Relaxed structures from a DFT study of As on In's site near the interface of Al2O3 on In-terminated InAs(001)

They can include metastable forms and reference structures, such as a clean host or a free molecule. Learned potentials proposed many of the starting structures, and made any amorphous part.

A periodic cell (62 Al, 40 As, 2 H, 48 In and 104 O atoms), relaxed in r2SCAN:
256
Lattice="12.2171 0 0 0 12.2171 0 -0.1269 -0.2775 28.9809" pbc="T T T"
In 3.303 5.458 0.019
O 10.139 10.058 0.04
In 2.72 0.208 0.332
In 6.308 8.758 0.52
In 11.949 9.042 0.492
In 6.181 3.019 0.614
In 8.946 6.146 0.554
In 9.222 11.879 0.634
As 1.389 4.203 1.431
As 4.44 7.331 1.645
As 1.465 10.596 1.764
As 10.736 1.37 1.895
As 4.424 1.514 1.868
As 7.402 10.627 1.992
As 7.553 4.596 2.139
As 10.637 7.421 2.067
In 0.073 5.807 3.236
In 2.99 8.974 3.205
In 2.85 3.018 3.331
In 9.155 2.942 3.384
In 9.05 9.052 3.393
In 0.015 12.07 3.433
In 5.893 6.051 3.497
In 5.892 12.161 3.451
As 1.494 7.445 4.796
As 1.472 1.429 4.938
As 7.554 1.42 4.879
As 10.709 4.433 4.89
As 4.392 4.456 4.944
As 7.51 7.558 4.937
As 4.433 10.497 4.867
As 10.616 10.562 4.902
In 9.089 5.97 6.348
In 6.004 2.931 6.407
In 12.143 8.958 6.351
In 2.966 12.059 6.417
In 9.058 12.082 6.419
In 12.129 2.899 6.473
In 2.938 6.012 6.487
In 6.008 9.07 6.461
As 4.501 1.37 7.936
As 7.552 4.466 7.904
As 10.596 7.468 7.918
As 1.417 10.525 7.9
As 10.564 1.393 7.963
As 1.412 4.449 7.991
As 4.52 7.511 7.984
As 7.53 10.589 7.989
In 9.063 8.996 9.45
In 12.1 12.046 9.431
In 2.955 2.891 9.459
In 9.033 2.94 9.472
In 6.038 5.946 9.499
In 12.055 5.929 9.511
In 2.997 9.08 9.451
In 6.01 12.116 9.538
As 1.467 7.487 10.875
As 1.392 1.37 10.973
As 4.506 4.368 10.991
As 7.565 7.472 11.023
As 10.593 10.531 10.959
As 7.521 1.465 11.051
As 10.539 4.394 11.086
As 4.452 10.611 11.052
In 2.933 5.934 12.405
In 0.017 9.035 12.397
In 5.994 9.005 12.505
In 9.074 12.087 12.463
In 2.902 -0.063 12.588
In 12.076 2.812 12.573
In 9.075 5.987 12.637
In 5.966 2.908 12.667
As 4.356 7.496 13.918
As 10.821 7.498 13.914
As 7.473 10.649 13.939
As 1.44 4.395 13.986
As 1.335 10.619 14.047
As 10.606 1.23 14.166
As 4.408 1.379 14.237
As 7.411 4.542 14.205
In 9.201 9.154 15.163
In 8.722 2.588 15.345
In 0.003 5.922 15.522
In 2.905 9.137 15.515
In 3.144 3.252 15.607
H 8.203 7.715 15.65
In 5.668 5.99 15.668
In 5.848 11.86 15.705
In 11.922 11.782 15.84
O 7.159 1.32 16.005
O 4.717 10.063 16.136
O 10.979 9.93 16.272
O 3.972 4.985 16.551
O 10.855 5.075 16.706
O 1.358 6.666 17.016
O 6.366 7.504 16.971
O 3.764 7.664 17.131
O 1.257 0.053 17.225
Al 5.144 8.734 17.227
O 8.288 9.781 17.264
O 2.326 2.6 17.418
O 8.95 2.662 17.387
O 1.736 9.583 17.46
Al 3.006 6.077 17.636
O 9.749 7.702 17.566
Al 7.952 8.039 17.569
O 11.426 1.546 17.679
Al 9.775 5.916 17.702
Al 7.204 1.321 17.768
O 8.123 5.309 17.793
Al 10.735 9.174 17.843
O 5.968 0.047 17.941
Al 0.898 1.622 17.994
Al 1.313 8.042 18.134
O 8.624 0.433 18.41
Al 1.872 11.091 18.364
Al 8.187 3.746 18.538
Al 8.659 10.928 18.52
Al 9.96 1.704 18.634
O 5.722 9.592 18.613
O 6.686 2.769 18.707
O 10.416 10.641 18.796
O 11.994 8.462 18.926
O 2.575 4.845 19.009
Al 5.101 11.194 19.011
O 3.422 11.393 18.963
Al 2.83 3.097 19.066
O 2.434 7.333 19.294
O 7.612 7.67 19.331
O 5.497 5.109 19.427
O 9.985 5.88 19.446
O 1.486 2.085 19.674
O 9.135 2.952 19.826
O 0.796 11.473 19.847
Al 6.373 6.481 19.874
Al 5.767 3.519 20.04
O 8.041 10.209 19.958
O 4.196 2.618 20.116
Al 11.215 11.48 20.126
O 10.63 0.907 20.238
O 11.523 3.445 20.19
Al 6.582 9.142 20.209
O 0.213 6.217 20.347
O 5.279 7.799 20.345
Al 11.116 5.062 20.489
Al 1.894 5.653 20.465
Al 3.565 7.874 20.531
Al 11.641 7.846 20.59
Al 9.027 6.668 20.75
O 5.577 10.748 20.78
O 9.897 8.186 20.942
Al 10.087 2.341 21.25
Al 0.593 2.763 21.169
O 7.455 6.082 21.237
O 3.007 9.38 21.247
Al 1.624 -0.114 21.347
Al 8.945 9.749 21.431
O 3.073 6.49 21.505
O 10.637 10.535 21.521
O 3.376 0.021 21.609
O 5.96 1.076 21.634
O 6.702 3.584 21.56
O 1.588 4.219 21.613
Al 4.236 1.613 21.656
O 10.127 5.599 21.845
Al 4.133 10.597 21.948
O 0.304 8.284 22.001
O 7.37 8.819 21.952
O 1.039 1.312 22.13
Al 6.622 11.731 22.237
O 8.316 11.203 22.33
O 8.837 1.741 22.399
O 0.895 10.906 22.428
O 11.324 2.756 22.523
Al 1.702 9.319 22.519
Al 7.097 2.173 22.578
Al 7.077 5.169 22.699
O 3.898 2.666 22.967
O 5.272 5.178 22.978
Al 4.015 6.41 22.968
O 4.825 7.924 23.147
Al 11.478 10.76 23.08
O 5.41 10.918 23.192
Al 1.416 4.603 23.378
Al 6.536 8.171 23.397
Al 9.023 0.218 23.453
O 10.909 0.197 23.519
O 8.513 4.451 23.489
O 0.05 5.663 23.496
Al 0.005 1.58 23.597
Al 10.333 5.251 23.611
O 3.057 10.381 23.61
O 7.182 0.602 23.771
Al 0.024 7.512 23.82
Al 4.833 3.74 23.915
O 1.81 8.232 23.873
O 2.805 5.574 24.04
O 7.22 6.637 23.99
O 6.437 2.912 24.164
O 11.548 9.405 24.202
O 1.047 3.132 24.27
O 10.416 6.917 24.316
Al 4.298 11.322 24.452
O 8.962 11.36 24.95
O 4.533 0.702 25.049
O 6.595 9.091 24.986
Al 8.343 3.648 25.062
Al 2.715 9.184 25.084
O 0.747 0.86 25.217
O 10.117 4.165 25.233
Al 6.533 1.299 25.324
O 4.543 4.559 25.532
Al 7.521 10.481 25.543
Al 3.397 5.948 25.711
O 0.354 7.542 25.712
Al 7.358 6.437 25.786
O 3.612 7.748 25.78
O 4.242 10.172 25.798
O 8.221 2.03 25.864
Al 1.35 2.455 25.861
Al 12.022 9.307 25.935
O 1.48 10.144 26.043
O 7.304 4.651 26.143
Al 10.486 6.978 26.064
Al 5.241 8.444 26.208
O 6.487 11.757 26.222
O 11.428 10.957 26.436
Al 0.744 11.785 26.433
O 8.781 7.149 26.522
Al 4.14 1.424 26.618
O 5.898 6.888 26.603
Al 9.741 11.213 26.551
O 5.683 2.284 26.674
O 2.811 2.429 26.714
Al 10.934 4.039 26.782
Al 5.706 4.084 26.765
O 8.469 9.997 26.938
O 0.2 3.121 26.983
O 11.403 5.721 27.042
O 10.77 8.49 27.002
O 2.296 5.648 27.053
Al 5.146 11.007 27.124
Al 0.767 6.596 27.178
Al 8.748 1.828 27.582
O 4.081 0.011 27.741
O 9.536 0.257 27.701
O 5.539 9.428 27.74
Al 9.117 8.615 27.807
O 10.075 2.949 27.881
O 1.001 0.394 27.997
H 9.068 5.047 28.072
O 5.043 4.279 28.391
O 0.971 7.566 28.562
O 7.563 1.633 28.818
In 11.949 2.083 28.798
O 8.031 7.768 28.963

A periodic cell (124 Al, 80 As, 4 H, 96 In and 208 O atoms), relaxed in HSE06:
512
Lattice="12.2171 12.2171 0 -12.2171 12.2171 0 -0.1269 -0.2775 28.9809" pbc="T T T"
In 3.297 5.47 0.024
In 3.297 17.687 0.024
In -9.528 12.388 0.315
In 2.689 12.388 0.315
In -5.896 8.762 0.491
In 6.321 8.762 0.491
In -0.268 9.014 0.521
In -0.268 21.231 0.521
In -3.27 6.143 0.571
In -2.937 11.796 0.643
In 9.28 11.796 0.643
In -6.071 15.235 0.623
In 6.146 15.235 0.623
In -3.27 18.36 0.571
As 1.412 4.199 1.457
As 1.412 16.416 1.457
As 4.468 7.331 1.651
As 4.468 19.548 1.651
As 1.465 10.577 1.787
As 1.465 22.794 1.787
As -1.466 13.547 1.898
As 10.751 13.547 1.898
As -7.817 13.701 1.859
As 4.4 13.701 1.859
As -4.789 10.595 1.995
As 7.428 10.595 1.995
As -1.584 7.41 2.097
As -4.67 16.802 2.134
As 7.547 16.802 2.134
As -1.584 19.627 2.097
In 0.083 5.796 3.246
In 3.015 8.965 3.211
In 0.083 18.013 3.246
In 3.015 21.182 3.211
In 2.87 3.006 3.34
In 2.87 15.223 3.34
In -3.161 9.036 3.428
In 9.056 9.036 3.428
In -6.308 12.152 3.424
In 5.91 12.152 3.424
In -3.057 15.138 3.358
In 9.16 15.138 3.358
In 5.913 6.05 3.498
In 0.031 12.058 3.45
In 5.913 18.267 3.498
In 0.031 24.276 3.45
As 1.511 7.438 4.795
As 1.511 19.655 4.795
As -1.503 4.407 4.879
As 4.413 4.451 4.94
As -7.757 10.495 4.863
As 4.46 10.495 4.863
As -1.585 10.554 4.915
As -10.728 13.637 4.943
As -4.652 13.624 4.867
As 1.489 13.637 4.943
As 7.565 13.624 4.867
As -1.503 16.624 4.879
As 4.413 16.668 4.94
As -1.585 22.771 4.915
As -4.698 7.541 4.958
As 7.519 7.541 4.958
In -3.106 5.95 6.347
In -3.106 18.167 6.347
In -0.052 8.949 6.352
In -9.224 12.055 6.412
In -3.143 12.081 6.415
In 2.993 12.055 6.412
In 9.074 12.081 6.415
In -6.192 15.141 6.397
In 6.025 15.141 6.397
In -0.052 21.167 6.352
In -0.075 2.889 6.466
In 2.955 6.003 6.478
In -6.194 9.067 6.463
In 6.023 9.067 6.463
In -0.075 15.106 6.466
In 2.955 18.22 6.478
As -1.601 7.456 7.913
As 1.441 10.523 7.894
As -7.691 13.584 7.934
As 4.526 13.584 7.934
As -4.646 16.668 7.904
As 7.571 16.668 7.904
As -1.601 19.673 7.913
As 1.441 22.74 7.894
As 1.434 4.435 7.978
As 4.535 7.503 7.976
As -4.664 10.584 7.983
As 7.553 10.584 7.983
As -1.634 13.604 7.962
As 10.583 13.604 7.962
As 1.434 16.652 7.978
As 4.535 19.72 7.976
In -3.129 8.992 9.441
In -9.197 9.079 9.436
In 3.02 9.079 9.436
In -0.092 12.043 9.425
In -3.129 21.209 9.441
In -0.092 24.26 9.425
In -0.139 5.912 9.491
In -6.176 12.114 9.527
In 6.041 12.114 9.527
In -9.235 15.107 9.453
In -3.159 15.15 9.47
In 2.982 15.107 9.453
In 9.058 15.15 9.47
In -0.139 18.129 9.491
In -6.159 18.159 9.486
In 6.059 18.159 9.486
As 1.494 7.471 10.844
As 1.494 19.688 10.844
As 1.415 1.372 10.968
As -4.631 7.469 11.009
As -1.602 10.532 10.954
As -7.734 10.608 11.031
As 4.483 10.608 11.031
As 1.415 13.589 10.968
As -4.662 13.671 11.048
As 7.555 13.671 11.048
As -7.686 16.587 10.989
As 4.532 16.587 10.989
As -4.631 19.686 11.009
As -1.602 22.749 10.954
As -1.651 4.387 11.078
As -1.651 16.604 11.078
In 2.958 5.945 12.392
In 0.024 8.994 12.351
In 2.958 18.162 12.392
In 0.024 21.211 12.351
In -6.191 9.013 12.487
In 6.026 9.013 12.487
In -3.107 12.09 12.475
In 9.11 12.09 12.475
In -0.117 2.807 12.572
In -3.12 5.981 12.615
In -9.255 12.179 12.558
In 2.962 12.179 12.558
In -0.117 15.024 12.572
In -6.204 15.132 12.649
In 6.013 15.132 12.649
In -3.12 18.198 12.615
As -1.389 7.497 13.899
As 4.382 7.511 13.9
As -4.724 10.654 13.935
As 7.493 10.653 13.935
As -1.389 19.714 13.899
As 4.382 19.729 13.9
As 1.438 4.431 13.97
As 1.42 10.556 13.964
As 1.438 16.649 13.97
As 1.42 22.773 13.964
As -1.56 13.434 14.188
As 10.657 13.434 14.188
As -7.762 13.613 14.217
As 4.455 13.613 14.217
As -4.757 16.749 14.202
As 7.46 16.749 14.202
In -3.007 9.149 15.159
In 9.21 9.149 15.159
In -3.451 14.794 15.376
In 8.766 14.794 15.376
In 3.171 3.29 15.538
In 0.004 5.947 15.531
In -9.273 9.142 15.526
In 2.944 9.142 15.526
In 3.171 15.507 15.538
In 0.004 18.164 15.531
In 5.713 6.014 15.62
H -3.965 7.702 15.648
In 5.713 18.231 15.62
H -3.965 19.919 15.648
In -0.198 11.651 15.711
In -6.331 11.882 15.71
In 5.886 11.882 15.71
In -0.198 23.868 15.711
O -5.019 13.54 16.009
O 7.198 13.54 16.009
O -7.474 10.084 16.119
O 4.743 10.084 16.119
O -1.226 9.904 16.265
O -1.227 22.121 16.265
O 4.001 5.02 16.5
O 4.001 17.237 16.5
O -1.316 5.134 16.765
O -1.316 17.351 16.765
O -5.828 7.542 16.909
O 6.389 7.542 16.909
O 1.388 6.716 16.985
O 1.388 18.933 16.985
O 3.773 7.706 17.13
O 3.773 19.923 17.13
Al -7.048 8.759 17.21
Al 5.169 8.759 17.21
O -11.052 12.286 17.223
O 1.165 12.286 17.223
O 2.383 2.608 17.349
O -3.901 9.798 17.271
O 8.316 9.798 17.271
O 2.383 14.825 17.349
O -3.293 14.87 17.421
O 8.924 14.87 17.421
O 1.741 9.626 17.476
O 1.741 21.843 17.476
Al 3.028 6.107 17.579
O -2.476 7.718 17.606
Al -4.264 8.06 17.586
Al 7.953 8.06 17.586
Al 3.028 18.324 17.579
O -2.476 19.935 17.606
O -0.761 1.794 17.802
O -4.054 5.324 17.83
Al -2.415 5.945 17.761
Al -4.958 13.565 17.776
Al 7.259 13.565 17.776
O -0.761 14.011 17.802
O -4.054 17.541 17.83
Al -2.415 18.162 17.761
Al 0.92 1.679 17.938
Al -1.492 9.191 17.851
O -6.21 12.283 17.929
O 6.007 12.283 17.929
Al 0.92 13.896 17.938
Al -1.492 21.408 17.851
Al 1.329 8.073 18.13
Al 1.329 20.29 18.13
Al -10.369 11.144 18.381
Al 1.848 11.144 18.381
O -3.559 12.669 18.446
O 8.658 12.669 18.446
Al -3.551 10.946 18.534
Al 8.666 10.946 18.534
Al -4.007 3.767 18.573
O -6.516 9.62 18.605
O 5.701 9.62 18.605
Al -4.007 15.984 18.573
Al -2.238 13.965 18.713
Al 9.979 13.965 18.713
O -5.497 14.995 18.74
O 6.72 14.995 18.74
O -1.791 10.658 18.806
O 10.426 10.658 18.806
O -0.223 8.455 18.91
O -8.799 11.474 18.908
O 3.419 11.474 18.908
O -0.223 20.672 18.91
Al 2.928 3.137 18.969
O 2.611 4.876 18.951
Al -7.124 11.231 18.986
Al 5.093 11.231 18.986
Al 2.928 15.354 18.969
O 2.611 17.093 18.951
O 2.428 7.355 19.307
O -4.663 7.707 19.311
O 7.554 7.707 19.311
O 2.428 19.572 19.307
O -6.683 17.339 19.439
O 5.534 17.339 19.439
O -2.189 5.892 19.503
O -2.189 18.109 19.503
O 1.588 2.132 19.6
O 1.588 14.349 19.6
O -3.014 3.034 19.859
Al -5.836 6.505 19.906
Al 6.381 6.505 19.906
O -11.44 11.535 19.873
O 0.777 11.535 19.873
O -3.014 15.251 19.859
O -4.19 10.222 19.958
O 8.027 10.222 19.958
O -7.991 14.861 20.088
O 4.226 14.861 20.088
Al -6.42 15.754 20.055
Al 5.797 15.754 20.055
Al -5.654 9.159 20.193
Al 6.563 9.159 20.193
Al -1.033 11.513 20.154
Al 11.184 11.513 20.154
O 0.234 6.185 20.342
O -1.608 13.154 20.307
O 10.61 13.154 20.307
O 0.234 18.402 20.342
Al 1.943 5.701 20.42
O -6.952 7.821 20.351
O 5.265 7.821 20.351
Al 1.943 17.918 20.42
O -0.678 3.397 20.486
Al 3.56 7.913 20.548
O -0.678 15.614 20.486
Al 3.56 20.13 20.548
Al -1.08 5.044 20.553
Al -0.584 7.824 20.563
Al -1.08 17.262 20.553
Al -0.584 20.041 20.563
O -6.682 10.792 20.757
O 5.535 10.792 20.757
Al -3.143 6.615 20.857
Al -3.143 18.832 20.857
Al 0.825 2.801 21.043
O -2.326 8.164 20.964
Al 0.825 15.018 21.043
O -2.326 20.381 20.964
O -9.242 9.422 21.232
O 2.975 9.422 21.232
O -4.748 6.079 21.254
O -4.748 18.296 21.254
Al -2.127 2.394 21.365
Al -3.299 9.738 21.43
Al 8.918 9.738 21.43
Al -10.686 12.165 21.405
Al 1.531 12.165 21.405
Al -2.127 14.611 21.365
O 3.097 6.509 21.498
O -1.621 10.541 21.523
O 10.596 10.541 21.523
O 3.097 18.726 21.498
O 1.709 4.234 21.572
O -8.931 12.313 21.612
O 3.286 12.313 21.612
Al -7.992 13.868 21.643
Al 4.225 13.868 21.643
O -5.524 15.802 21.583
O 6.693 15.802 21.583
O 1.709 16.451 21.572
O -6.296 13.309 21.66
O 5.921 13.309 21.66
O -2.097 5.529 21.889
O -4.868 8.811 21.932
O 7.349 8.811 21.932
Al -8.139 10.664 21.917
Al 4.078 10.664 21.917
O -2.097 17.746 21.889
O 0.295 8.287 21.959
O 0.295 20.504 21.959
O 0.825 1.403 22.103
O 0.825 13.62 22.103
Al -5.625 11.743 22.239
Al 6.592 11.743 22.239
O -3.951 11.169 22.349
O 8.266 11.169 22.349
O -3.453 13.893 22.347
O 8.765 13.893 22.347
O 0.841 10.94 22.45
O 0.841 23.157 22.45
Al 1.655 9.343 22.501
Al 1.655 21.56 22.501
Al -5.145 14.395 22.611
Al 7.072 14.395 22.611
Al -5.131 5.148 22.722
Al -5.131 17.365 22.722
O -1.237 2.974 22.929
O -8.385 14.926 22.933
O 3.832 14.926 22.933
O -1.237 15.191 22.929
O 5.281 5.17 23
Al 4.035 6.409 22.963
O 5.281 17.387 23
Al 4.035 18.626 22.963
Al -0.798 10.771 23.09
Al -0.798 22.988 23.09
O -7.389 7.917 23.156
O 4.828 7.917 23.156
O -6.863 10.938 23.161
O 5.354 10.938 23.161
Al 1.505 4.585 23.356
O 0.135 5.62 23.419
Al -5.682 8.158 23.381
Al 6.535 8.158 23.381
Al -3.242 12.419 23.445
Al 8.975 12.418 23.445
Al 1.504 16.802 23.356
O 0.135 17.837 23.419
O -3.757 4.344 23.525
O -1.37 12.434 23.501
O 10.847 12.434 23.501
O -3.757 16.561 23.525
Al -0.152 1.7 23.645
Al -1.769 4.972 23.597
O -9.207 10.406 23.593
O 3.01 10.406 23.593
Al -0.152 13.918 23.645
Al -1.769 17.189 23.597
Al 0.023 7.442 23.799
O 1.788 8.238 23.83
O -5.064 12.802 23.788
O 7.153 12.802 23.788
Al 0.023 19.659 23.799
O 1.788 20.455 23.83
Al -7.425 15.953 23.917
Al 4.792 15.953 23.917
O 2.849 5.577 24.043
O -4.984 6.626 23.969
O 2.848 17.794 24.043
O -4.984 18.843 23.969
O -0.719 9.384 24.169
O -5.874 15.073 24.184
O 6.343 15.073 24.184
O -0.719 21.601 24.169
O 1.074 3.141 24.267
O -1.736 6.742 24.293
O 1.074 15.358 24.267
O -1.736 18.96 24.293
Al -7.953 11.311 24.441
Al 4.264 11.311 24.441
O -5.644 9.089 24.96
O 6.573 9.089 24.96
O -3.285 11.347 24.953
O 8.932 11.347 24.953
Al -3.879 3.635 25.128
Al 2.661 9.184 25.06
O -7.728 12.899 25.053
O 4.489 12.899 25.053
Al -3.879 15.852 25.128
Al 2.661 21.401 25.06
O 0.613 0.91 25.238
O 0.613 13.127 25.238
O -2.144 4.155 25.338
Al -5.725 13.506 25.332
Al 6.492 13.506 25.332
O -2.144 16.372 25.338
O 4.5 4.516 25.549
Al -4.725 10.472 25.534
Al 7.492 10.472 25.534
O 4.5 16.733 25.549
Al 3.426 5.964 25.725
O 0.393 7.543 25.685
Al 3.426 18.181 25.725
O 0.393 19.76 25.685
Al -4.903 6.403 25.759
O 3.564 7.766 25.764
O -8.005 10.157 25.776
O 4.212 10.157 25.776
Al -4.903 18.62 25.759
O 3.564 19.983 25.764
Al 1.311 2.463 25.869
Al -0.232 9.281 25.891
O -4.039 14.234 25.901
O 8.178 14.234 25.901
Al 1.311 14.68 25.869
Al -0.232 21.498 25.891
Al -1.769 6.898 26.019
O 1.433 10.166 25.998
Al -1.769 19.115 26.019
O 1.433 22.383 25.998
O -4.964 4.629 26.163
Al -7.016 8.445 26.155
Al 5.201 8.445 26.155
O -5.766 11.736 26.22
O 6.451 11.736 26.22
O -4.964 16.846 26.163
O -0.834 10.928 26.425
Al -11.541 11.79 26.413
Al 0.676 11.79 26.413
O -0.834 23.145 26.425
O -6.395 6.864 26.511
O 5.822 6.864 26.511
O -3.471 7.096 26.489
O -3.471 19.313 26.489
Al -2.517 11.181 26.551
Al 9.7 11.181 26.551
Al -8.114 13.598 26.625
Al 4.103 13.598 26.625
O -6.579 14.459 26.701
O 5.638 14.459 26.701
O -9.456 14.578 26.728
O 2.761 14.578 26.728
Al -6.553 16.252 26.768
Al 5.664 16.251 26.768
Al -1.303 4.04 26.861
O -1.488 8.438 26.91
O -3.782 9.959 26.924
O 8.435 9.959 26.924
Al -1.303 16.257 26.861
O -1.488 20.655 26.91
O 0.199 3.145 27.023
O -0.799 5.722 27.047
O 0.199 15.362 27.023
O -0.799 17.939 27.047
O 2.317 5.678 27.073
Al -7.102 10.977 27.105
Al 5.115 10.977 27.105
O 2.317 17.895 27.073
Al 0.768 6.616 27.16
Al 0.768 18.834 27.16
Al -3.494 14.017 27.612
Al 8.723 14.017 27.612
Al -3.107 8.563 27.749
O -6.705 9.396 27.713
O 5.512 9.396 27.713
O -8.168 12.182 27.747
O 4.05 12.182 27.747
O -2.747 12.422 27.72
O 9.47 12.422 27.72
Al -3.107 20.78 27.749
O -2.132 2.885 27.92
O -2.132 15.102 27.92
O -11.256 12.578 27.998
O 0.961 12.578 27.998
H -3.045 5.037 28.108
H -3.045 17.254 28.108
O -7.202 16.479 28.397
O 5.015 16.479 28.397
O 0.952 7.586 28.546
O 0.952 19.803 28.546
In -0.256 2.063 28.809
O -4.677 13.892 28.843
O 7.54 13.892 28.843
In -0.256 14.28 28.809
O -4.193 7.734 28.926
O -4.193 19.951 28.926
O -2.182 9.72 28.967
O -2.181 21.937 28.967
